Relaxed point defects in Hf2CuAl3 (P63/mmc)

Each is one defect in a periodic cell, named by the atoms that it adds and removes. Nearby atoms may have rearranged, and its site needn't be the most stable one. Unless it was free, the lattice is the bulk crystal's, which may come from another functional.

One Hf vacancy (Al24Cu8Hf15, net moment 6.4 μB), relaxed in r2SCAN:
47
Lattice="-5.2639 0 8.2063 -5.2639 0 -8.2063 5.2639 -9.1174 0" pbc="T T T"
Al -1.347 -8.38 -6.15
Al -2.666 -6.097 -6.161
Al -3.966 -3.786 -6.159
Al -5.264 -1.54 -6.148
Hf 0 -6.082 -4.788
Hf -2.634 -1.521 -4.652
Cu -2.633 -4.557 -4.131
Cu -5.264 -0.005 -4.104
Hf -2.624 -7.584 -3.562
Hf -5.264 -3.048 -3.537
Al 0 -7.574 -2.078
Al -3.955 -5.327 -2.098
Al -1.298 -5.335 -2.095
Al 1.298 -5.335 -2.095
Al -2.634 -3.02 -2.06
Al -1.335 -0.762 -2.059
Al -6.597 -0.765 -2.042
Al -3.93 -0.765 -2.042
Hf 0 -3.045 -0.565
Hf -2.685 -7.558 -0.533
Hf 2.685 -7.558 -0.533
Hf -5.264 -3.106 -0.533
Cu 0 -9.108 -0.008
Cu -2.594 -4.545 -0.02
Cu 2.594 -4.545 -0.02
Cu 0 -0.04 -0.011
Hf 0 -6.078 0.533
Hf -7.901 -1.518 0.548
Hf -2.627 -1.518 0.548
Al -1.333 -8.352 2.046
Al 1.333 -8.352 2.046
Al -2.598 -6.097 2.046
Al -6.583 -3.76 2.045
Al -3.944 -3.76 2.045
Al -1.298 -3.786 2.047
Al -5.264 -1.536 2.045
Al -3.917 -8.38 2.056
Hf 0 -6.08 3.534
Hf -2.63 -1.521 3.554
Cu -2.631 -4.557 4.076
Cu -5.264 -0.002 4.098
Hf -2.64 -7.584 4.644
Hf -5.264 -3.058 4.635
Al 0 -7.586 6.112
Al -1.309 -5.327 6.108
Al -2.63 -3.02 6.147
Al -3.929 -0.762 6.147

One Cu vacancy (Al24Cu7Hf16, net moment 10.8 μB), relaxed in r2SCAN:
47
Lattice="-5.2639 0 8.2063 -5.2639 0 -8.2063 5.2639 -9.1174 0" pbc="T T T"
Al -1.326 -8.352 -6.187
Al -3.965 -3.789 -6.152
Al -5.264 -1.531 -6.193
Al -2.632 -6.098 -6.147
Hf 0 -6.089 -4.662
Hf -2.64 -1.515 -4.659
Cu -2.638 -4.559 -4.103
Cu -5.264 -0.003 -4.118
Hf -5.264 -3.036 -3.561
Hf -2.64 -7.603 -3.547
Al 0 -7.581 -2.062
Al -3.965 -5.329 -2.054
Al -1.301 -5.327 -2.059
Al 1.301 -5.327 -2.059
Al -2.632 -3.019 -2.06
Al -6.595 -0.769 -2.062
Al -3.933 -0.769 -2.062
Al -1.326 -0.766 -2.019
Hf -2.605 -7.584 -0.552
Hf 2.605 -7.584 -0.552
Hf 0 -3.065 -0.553
Hf -5.264 -3.034 -0.546
Cu -2.632 -4.559 0
Cu 2.632 -4.559 0
Cu -5.264 0 0
Hf 0 -6.083 0.546
Hf -5.264 -6.052 0.553
Hf -7.869 -1.534 0.552
Hf -2.659 -1.534 0.552
Al -3.938 -8.352 2.019
Al -1.331 -8.349 2.062
Al 1.331 -8.349 2.062
Al -2.632 -6.098 2.06
Al -6.564 -3.791 2.059
Al -3.963 -3.791 2.059
Al -1.299 -3.789 2.054
Al -5.264 -1.536 2.062
Hf -2.624 -1.515 3.547
Hf 0 -6.081 3.561
Cu 0 -9.114 4.118
Cu -2.626 -4.559 4.103
Hf -2.624 -7.603 4.659
Hf -5.264 -3.028 4.662
Al -2.632 -3.019 6.147
Al 0 -7.586 6.193
Al -1.299 -5.329 6.152
Al -3.938 -0.766 6.187

One Al vacancy (Al23Cu8Hf16, net moment 10.6 μB), relaxed in r2SCAN:
47
Lattice="-5.2639 0 8.2063 -5.2639 0 -8.2063 5.2639 -9.1174 0" pbc="T T T"
Cu -5.261 -0.004 -8.205
Al -1.334 -8.363 -6.155
Al -2.632 -6.101 -6.155
Al -3.961 -3.78 -6.155
Al -5.265 -1.543 -6.155
Hf -2.632 -1.506 -4.657
Hf -0.038 -6.082 -4.642
Cu -2.632 -4.562 -4.104
Cu -5.261 -0.004 -4.105
Hf -5.274 -3.053 -3.562
Hf -2.632 -7.606 -3.546
Al 0 -7.582 -2.052
Al 1.3 -5.328 -2.056
Al -2.632 -3.017 -2.068
Al -3.932 -0.768 -2.056
Al -1.332 -0.768 -2.056
Al -3.963 -5.328 -2.048
Al -1.3 -5.328 -2.048
Al -6.596 -0.768 -2.047
Hf 2.632 -7.606 -0.557
Hf -2.632 -7.57 -0.527
Hf -5.254 -3.053 -0.541
Hf -0.01 -3.053 -0.541
Cu -2.632 -4.553 -0.018
Cu 2.632 -4.562 0.001
Cu -5.267 -0.004 0.001
Hf -5.302 -6.082 0.539
Hf 0.038 -6.082 0.539
Hf -7.896 -1.506 0.554
Hf -2.632 -1.541 0.556
Al 1.334 -8.363 2.052
Al -3.916 -8.254 2.052
Al -1.348 -8.254 2.052
Al -3.94 -3.894 2.052
Al -1.324 -3.894 2.052
Al -6.567 -3.78 2.052
Al -5.262 -1.543 2.052
Hf -2.632 -1.541 3.547
Hf 0.038 -6.082 3.565
Cu -2.632 -4.553 4.121
Cu -5.267 -0.004 4.102
Hf -2.632 -7.57 4.63
Hf -5.254 -3.053 4.645
Al 0 -7.582 6.155
Al -1.3 -5.328 6.151
Al -2.632 -3.017 6.171
Al -3.932 -0.768 6.159
